Relaxed structures from a DFT study of the In vacancy at the perfect screw dislocation in InP (F-43m)

They can include metastable forms and reference structures, such as a clean host or a free molecule. Learned potentials proposed many of the starting structures, and made any amorphous part.

The defect in the dipole's cell (In287P288, net moment 1 μB), relaxed in r2SCAN:
575
Lattice="22.1075 -20.4519 2.0873 21.4886 20.4519 -2.0897 0 0 16.707" pbc="T T T"
In 31.32 10.63 -1.035
P 14.394 9.731 -0.792
P 28.903 9.813 -0.806
In 14.389 7.173 -0.698
P 26.494 6.426 -0.614
P 21.648 9.804 -0.572
In 16.801 10.598 -0.635
In 24.059 10.672 -0.62
P 16.797 13.155 -0.605
In 26.463 14.097 -0.648
P 19.251 6.377 -0.538
In 21.659 7.247 -0.523
P 24.05 13.231 -0.547
In 19.203 14.025 -0.514
In 19.282 3.824 -0.375
P 19.18 16.579 -0.354
In 21.58 17.46 -0.332
In 17.103 0.407 -0.036
In 24.203 0.443 -0.047
In 42.364 0.418 0.021
P 21.494 20.006 -0.033
P 14.771 -0.533 0.053
P 29.387 -0.238 0.111
In 6.022 0.495 0.105
P 26.779 -3.772 0.43
In 14.697 -3.075 0.415
P 5.919 3.035 0.415
In 37.412 3.752 0.429
In 29.152 -2.747 0.515
P 35.009 2.847 0.586
P 12.346 -4.051 0.738
In 8.327 3.851 0.68
In 12.282 -6.57 0.814
P 8.329 6.419 0.787
P 31.619 -7.194 0.87
In 32.54 7.188 0.888
P 10.745 9.786 1.024
P 32.543 9.756 1.014
In 30.126 3.718 1.149
In 10.745 7.219 1.136
P 9.836 -7.262 1.176
In 34.003 -6.303 1.214
P 30.14 6.321 1.187
In 13.164 10.612 1.245
P 33.941 -3.692 1.287
In 27.695 10.682 1.306
P 13.231 2.891 1.385
P 15.614 6.342 1.425
P 27.696 13.247 1.403
P 11.152 -0.617 1.523
In 18.024 7.205 1.533
In 25.281 7.271 1.479
P 18.016 9.764 1.468
P 25.278 9.831 1.456
In 20.425 10.632 1.518
In 15.567 14.017 1.461
P 4.944 -3.794 1.636
In 36.391 -2.992 1.625
In 7.341 -2.882 1.559
P 27.711 2.991 1.613
In 15.627 3.782 1.591
P 22.872 6.403 1.572
P 20.414 13.189 1.572
In 22.822 14.06 1.56
P 20.494 2.965 1.745
In 22.895 3.846 1.726
P 22.789 16.613 1.737
P 36.185 -0.443 1.922
In 27.756 0.419 1.885
In 13.46 0.382 2.009
P 18.203 -0.466 2.121
P 25.368 -0.42 2.095
In 20.598 0.42 2.07
In 38.648 0.39 2.068
In 2.384 0.453 2.078
P 7.239 -0.36 2.17
P 20.808 -17.486 2.396
In 23.209 -16.6 2.408
P 23.101 -3.837 2.405
In 18.279 -3.016 2.392
P 15.88 -3.898 2.529
In 25.505 -2.957 2.457
P 38.645 2.928 2.487
In 4.719 3.875 2.521
P 23.183 -14.045 2.562
In 18.33 -13.259 2.598
In 25.59 -13.174 2.645
In 20.735 -9.823 2.614
P 20.725 -7.266 2.562
In 23.132 -6.39 2.574
P 15.92 -14.136 2.698
P 18.326 -10.699 2.664
P 25.588 -10.613 2.675
P 27.999 -7.174 2.735
In 15.887 -6.454 2.665
P 30.429 -3.738 2.73
In 11.035 -3.025 2.697
In 27.995 -9.734 2.821
P 9.554 3.124 2.841
In 33.823 3.747 2.782
In 13.477 -9.874 2.875
P 13.482 -7.317 2.917
In 30.415 -6.314 2.922
P 33.774 6.317 2.928
In 9.486 0.587 3.089
In 31.327 10.648 3.136
P 35.265 -7.277 3.281
In 8.625 -6.342 3.308
P 31.353 3.092 3.319
P 11.982 6.35 3.276
In 28.921 7.22 3.3
In 11.989 3.778 3.398
P 14.374 9.774 3.382
P 28.916 9.793 3.353
P 8.661 -3.767 3.511
In 32.801 -3.071 3.525
In 14.391 7.208 3.478
In 16.792 10.613 3.538
In 26.458 14.087 3.521
P 19.24 6.358 3.639
P 26.5 6.42 3.559
P 21.642 9.793 3.605
In 24.052 10.662 3.555
P 16.78 13.174 3.562
P 24.047 13.22 3.627
P 37.661 -3.876 3.675
P 16.852 2.921 3.728
In 26.51 3.865 3.695
In 21.648 7.235 3.653
In 19.191 14.036 3.662
In 3.703 -2.957 3.771
In 40.066 -3.011 3.825
P 24.11 3 3.834
In 19.262 3.8 3.805
P 19.16 16.592 3.822
In 21.565 17.47 3.849
In 31.042 0.741 4.05
P 39.979 -0.461 4.086
In 16.898 0.383 4.146
In 42.378 0.418 4.149
P 21.46 20.017 4.148
P 3.537 -0.421 4.156
P 21.808 -0.444 4.173
P 28.862 -0.43 4.162
In 35.269 0.406 4.205
In 5.908 0.452 4.245
In 24.186 0.457 4.151
P 14.458 -0.489 4.255
P 24.426 -17.453 4.477
In 19.569 -16.651 4.505
P 19.492 -3.875 4.489
In 21.891 -2.991 4.471
In 19.514 -6.429 4.647
P 26.728 -3.795 4.609
In 14.63 -3.035 4.59
P 5.944 3.015 4.594
In 37.435 3.783 4.629
P 19.55 -14.093 4.671
P 26.801 -14.022 4.74
In 21.959 -13.215 4.656
P 21.951 -10.656 4.705
P 17.11 -7.306 4.737
P 24.35 -7.225 4.685
In 29.146 -2.955 4.746
In 14.705 -13.293 4.82
In 17.113 -9.863 4.765
In 24.361 -9.784 4.751
In 26.758 -6.353 4.791
P 32.987 -0.658 4.814
P 35.031 2.899 4.826
In 29.209 -13.169 4.929
P 14.707 -10.738 4.919
P 29.205 -10.614 4.926
P 12.19 -3.786 4.886
In 8.326 3.962 4.903
In 12.226 -6.381 4.982
P 8.314 6.496 4.978
P 31.628 -7.247 5.051
In 32.559 7.203 5.067
In 31.625 -9.807 5.162
P 10.748 9.792 5.208
P 32.546 9.768 5.183
In 10.752 7.229 5.313
P 9.829 -7.234 5.354
In 34.078 -6.567 5.402
P 30.129 6.427 5.402
P 34.139 -4.044 5.487
In 30.086 3.888 5.516
In 13.169 10.596 5.471
In 27.688 10.669 5.463
P 13.215 2.83 5.597
P 15.604 6.323 5.597
P 18.011 9.76 5.636
P 25.274 9.822 5.629
P 27.68 13.23 5.575
In 7.363 -2.929 5.71
P 22.871 6.402 5.748
In 18.016 7.198 5.708
In 25.28 7.264 5.656
In 20.422 10.632 5.691
P 20.414 13.192 5.741
In 15.577 13.992 5.662
In 22.825 14.065 5.732
P 4.951 -3.81 5.806
In 36.497 -3.072 5.802
P 27.698 3.022 5.812
In 15.615 3.755 5.778
P 20.496 2.965 5.919
In 22.896 3.848 5.909
P 22.799 16.622 5.904
In 9.462 0.549 6.043
P 18.196 -0.478 6.219
P 36.564 -0.529 6.16
In 20.581 0.418 6.215
In 27.715 0.489 6.238
P 7.122 -0.421 6.298
P 25.347 -0.414 6.288
In 38.901 0.402 6.253
In 2.368 0.451 6.287
In 13.361 0.346 6.442
P 20.803 -17.49 6.564
In 23.204 -16.609 6.577
P 23.099 -3.835 6.593
In 18.264 -3.023 6.551
P 23.181 -14.053 6.736
P 20.724 -7.263 6.747
P 15.868 -3.91 6.661
In 25.501 -2.953 6.658
P 38.688 2.928 6.661
In 4.715 3.873 6.671
In 18.335 -13.248 6.778
In 25.588 -13.18 6.823
P 18.326 -10.691 6.848
In 20.735 -9.82 6.795
In 15.885 -6.465 6.823
In 23.131 -6.39 6.758
P 15.924 -14.114 6.89
P 25.578 -10.624 6.852
P 27.98 -7.213 6.907
P 30.412 -3.825 6.911
In 13.477 -9.87 7.012
In 27.99 -9.77 6.994
P 13.473 -7.312 7.013
P 9.543 2.985 6.971
In 33.732 3.77 7.011
In 30.399 -6.384 7.096
In 11.041 -3.132 7.128
P 32.978 -0.664 7.053
P 33.767 6.337 7.118
In 31.323 10.636 7.316
In 8.604 -6.364 7.496
In 32.848 -3.182 7.484
P 31.335 2.936 7.528
P 11.967 6.343 7.451
In 28.889 7.289 7.51
P 28.898 9.838 7.536
P 35.271 -7.3 7.561
P 11.154 -0.616 7.613
In 11.94 3.776 7.55
P 14.39 9.731 7.571
P 8.612 -3.804 7.723
P 26.489 6.425 7.743
In 14.389 7.172 7.658
In 16.8 10.594 7.72
In 24.06 10.67 7.732
In 26.463 14.094 7.698
P 19.252 6.377 7.816
In 21.661 7.245 7.833
P 21.647 9.803 7.781
P 16.796 13.151 7.752
P 24.049 13.229 7.804
In 19.202 14.024 7.842
P 37.669 -3.905 7.91
In 3.716 -2.943 7.939
P 16.888 2.937 7.911
In 26.502 3.872 7.919
In 40.067 -3.023 8.026
P 24.101 2.999 8.02
In 19.286 3.823 7.985
P 19.179 16.579 8.006
In 21.579 17.461 8.024
In 35.184 0.346 8.15
P 3.618 -0.403 8.333
P 28.907 -0.419 8.334
In 17.111 0.408 8.325
In 24.142 0.454 8.346
P 21.492 20.007 8.326
P 14.777 -0.531 8.41
P 40.002 -0.479 8.353
P 21.755 -0.437 8.356
In 42.383 0.419 8.367
In 6.019 0.494 8.458
In 21.869 -2.985 8.648
In 31.262 0.525 8.582
P 24.419 -17.451 8.653
In 19.595 -16.632 8.684
P 19.468 -3.866 8.663
P 19.562 -14.081 8.846
In 21.969 -13.21 8.831
In 19.501 -6.422 8.825
P 26.738 -3.807 8.786
In 14.699 -3.073 8.77
P 5.918 3.034 8.769
In 37.417 3.752 8.786
P 26.804 -14.021 8.918
P 21.956 -10.654 8.882
In 17.102 -9.852 8.946
In 24.364 -9.783 8.93
P 17.093 -7.293 8.917
P 24.354 -7.228 8.863
In 29.146 -2.928 8.903
In 14.696 -13.264 9.006
In 26.763 -6.361 8.967
P 35.016 2.829 8.959
In 8.326 3.849 9.035
In 29.206 -13.149 9.141
P 14.685 -10.699 9.097
P 29.21 -10.594 9.118
P 12.347 -4.049 9.091
P 8.328 6.416 9.143
P 31.628 -7.226 9.238
In 12.284 -6.567 9.168
In 31.637 -9.793 9.349
In 32.554 7.225 9.256
P 10.745 9.781 9.389
P 32.551 9.787 9.369
P 9.837 -7.257 9.527
In 10.745 7.215 9.495
In 34.03 -6.392 9.605
In 30.127 3.934 9.618
P 30.121 6.472 9.567
In 13.166 10.599 9.622
P 34.005 -3.805 9.709
P 13.231 2.892 9.74
In 27.692 10.693 9.66
P 15.614 6.343 9.782
In 25.284 7.273 9.844
P 18.016 9.764 9.824
P 25.28 9.833 9.809
P 27.696 13.256 9.754
In 15.575 14.001 9.829
In 7.34 -2.883 9.911
P 11.153 -0.615 9.876
In 15.629 3.783 9.946
P 22.876 6.403 9.93
In 18.025 7.205 9.888
In 20.426 10.632 9.872
P 20.414 13.19 9.927
In 22.822 14.061 9.914
P 4.943 -3.796 9.987
In 36.44 -3.041 9.988
P 27.746 3.01 9.985
P 20.502 2.966 10.107
In 22.904 3.846 10.105
P 22.787 16.614 10.093
P 36.293 -0.493 10.312
In 13.461 0.383 10.363
In 38.72 0.387 10.428
In 2.383 0.453 10.434
In 27.722 0.453 10.411
P 18.213 -0.462 10.487
P 7.236 -0.36 10.523
P 25.345 -0.415 10.459
In 20.61 0.424 10.458
P 20.813 -17.486 10.746
In 23.213 -16.599 10.761
P 23.094 -3.835 10.758
In 18.283 -3.012 10.751
In 25.495 -2.952 10.825
P 38.662 2.926 10.835
P 23.183 -14.044 10.915
P 20.723 -7.265 10.916
In 23.129 -6.388 10.93
P 15.884 -3.892 10.884
In 4.72 3.878 10.875
In 18.331 -13.259 10.952
In 25.59 -13.174 10.999
P 18.325 -10.699 11.018
P 25.587 -10.614 11.03
In 20.734 -9.823 10.968
In 15.892 -6.447 11.02
In 11.037 -3.022 11.05
P 15.921 -14.136 11.053
P 27.999 -7.177 11.089
P 30.452 -3.75 11.083
In 13.486 -9.858 11.231
In 27.995 -9.736 11.176
P 9.553 3.124 11.195
In 33.793 3.772 11.155
P 13.488 -7.303 11.271
In 30.418 -6.323 11.277
P 33.79 6.342 11.284
In 9.484 0.587 11.442
In 31.295 0.585 11.495
In 31.33 10.666 11.494
P 11.982 6.35 11.634
P 35.271 -7.293 11.688
In 8.627 -6.337 11.66
P 31.362 3.126 11.677
In 28.906 7.279 11.703
P 28.91 9.84 11.723
In 11.988 3.777 11.753
In 14.392 7.204 11.838
P 14.378 9.769 11.751
P 8.662 -3.763 11.863
In 32.833 -3.014 11.872
P 26.503 6.422 11.922
In 16.795 10.61 11.898
In 24.055 10.665 11.911
P 16.784 13.17 11.932
In 26.461 14.087 11.878
P 19.242 6.36 11.993
In 21.65 7.237 12.01
P 21.645 9.795 11.958
P 24.049 13.222 11.98
In 19.194 14.035 12.021
P 37.669 -3.896 12.06
In 3.703 -2.958 12.125
P 16.853 2.922 12.082
In 26.544 3.86 12.081
In 40.068 -3.016 12.192
P 24.136 2.999 12.201
In 19.262 3.802 12.162
P 19.16 16.591 12.188
In 21.563 17.47 12.207
P 39.987 -0.467 12.472
P 3.534 -0.422 12.512
P 29.066 -0.325 12.485
In 16.898 0.385 12.505
In 35.303 0.401 12.539
In 42.382 0.419 12.516
P 21.458 20.017 12.515
P 14.459 -0.485 12.611
P 21.858 -0.43 12.551
In 5.906 0.453 12.6
In 24.258 0.457 12.575
P 24.428 -17.452 12.831
P 19.504 -3.866 12.846
In 21.904 -2.978 12.834
In 19.581 -16.646 12.856
In 14.633 -3.031 12.945
P 5.944 3.017 12.948
P 19.557 -14.088 13.024
In 21.964 -13.208 13.01
P 24.359 -7.214 13.037
In 19.523 -6.42 13.004
P 26.739 -3.773 12.954
In 29.138 -2.855 13.039
P 33.007 -0.596 12.989
In 37.45 3.791 12.975
P 26.803 -14.019 13.094
P 21.956 -10.649 13.059
In 17.122 -9.852 13.121
In 24.366 -9.773 13.104
P 17.119 -7.297 13.092
In 26.766 -6.329 13.141
In 14.716 -13.277 13.177
P 12.193 -3.778 13.241
P 35.06 2.903 13.157
In 29.21 -13.164 13.284
P 14.717 -10.724 13.273
P 29.207 -10.608 13.282
In 12.23 -6.372 13.337
In 8.326 3.966 13.256
P 8.316 6.5 13.332
P 31.622 -7.23 13.414
In 32.552 7.217 13.417
In 31.624 -9.791 13.519
P 32.55 9.781 13.537
P 10.747 9.802 13.563
P 9.832 -7.219 13.709
In 10.752 7.238 13.667
In 34.057 -6.512 13.781
In 30.152 3.859 13.85
P 30.138 6.423 13.756
In 13.164 10.615 13.828
In 27.687 10.678 13.84
P 34.095 -3.986 13.886
P 27.68 13.237 13.939
P 13.213 2.829 13.951
P 15.606 6.32 13.952
In 25.281 7.269 14.012
P 18.016 9.759 13.993
P 25.274 9.827 13.986
In 20.426 10.632 14.045
In 15.571 14.008 14.021
In 7.365 -2.928 14.064
In 15.613 3.753 14.131
P 22.873 6.403 14.102
In 18.017 7.197 14.062
P 20.42 13.191 14.096
In 22.829 14.065 14.087
P 4.953 -3.81 14.16
In 36.468 -3.064 14.164
P 27.758 3.003 14.172
P 20.499 2.966 14.272
In 22.902 3.848 14.261
P 22.804 16.622 14.258
In 9.461 0.55 14.395
P 36.529 -0.53 14.541
P 18.206 -0.475 14.573
In 20.593 0.419 14.572
In 38.866 0.399 14.629
In 2.367 0.452 14.645
P 7.121 -0.421 14.651
P 25.554 -0.366 14.664
In 28.04 0.474 14.712
In 13.355 0.345 14.796
P 20.806 -17.487 14.919
In 23.206 -16.605 14.932
P 23.132 -3.812 14.946
In 18.27 -3.019 14.905
P 15.873 -3.906 15.015
In 25.536 -2.908 15.016
P 38.688 2.932 15.015
In 4.715 3.877 15.025
P 23.185 -14.048 15.09
In 18.346 -13.239 15.132
In 20.746 -9.807 15.15
P 20.74 -7.249 15.101
In 23.149 -6.369 15.112
P 15.939 -14.106 15.241
In 25.591 -13.171 15.177
P 18.337 -10.681 15.203
P 25.584 -10.614 15.205
In 15.89 -6.46 15.177
P 30.361 -3.76 15.23
P 32.699 -0.355 15.181
In 27.994 -9.751 15.347
P 27.986 -7.192 15.255
P 9.543 2.986 15.324
In 33.744 3.777 15.317
In 13.482 -9.862 15.365
P 13.477 -7.305 15.366
In 30.391 -6.316 15.442
In 11.041 -3.131 15.483
P 33.775 6.347 15.458
In 32.735 -2.905 15.762
P 31.411 2.819 15.779
P 11.967 6.344 15.802
P 35.263 -7.278 15.918
In 8.605 -6.361 15.854
In 11.939 3.778 15.903
In 28.91 7.254 15.869
P 11.15 -0.615 15.968
P 8.612 -3.802 16.079
In 26.512 3.869 16.228
P 37.648 -3.891 16.275
In 3.719 -2.942 16.293
P 16.885 2.936 16.262
In 40.049 -3.021 16.385
In 34.986 0.362 16.42
P 24.11 2.995 16.364
P 39.978 -0.477 16.723
P 3.622 -0.403 16.687
P 21.795 -0.431 16.698
P 24.419 -17.449 17.008
In 19.595 -16.631 17.039
P 19.48 -3.861 17.016
In 21.885 -2.978 16.996
P 19.567 -14.079 17.201
In 21.972 -13.204 17.185
P 21.964 -10.647 17.236
P 24.372 -7.211 17.216
In 19.508 -6.417 17.177
P 26.807 -14.016 17.271
In 17.107 -9.848 17.299
In 24.373 -9.769 17.283
P 17.098 -7.288 17.27
In 26.783 -6.326 17.317
In 14.704 -13.26 17.355
P 14.689 -10.696 17.449
In 29.208 -13.139 17.493
P 29.213 -10.583 17.468
In 31.637 -9.766 17.697
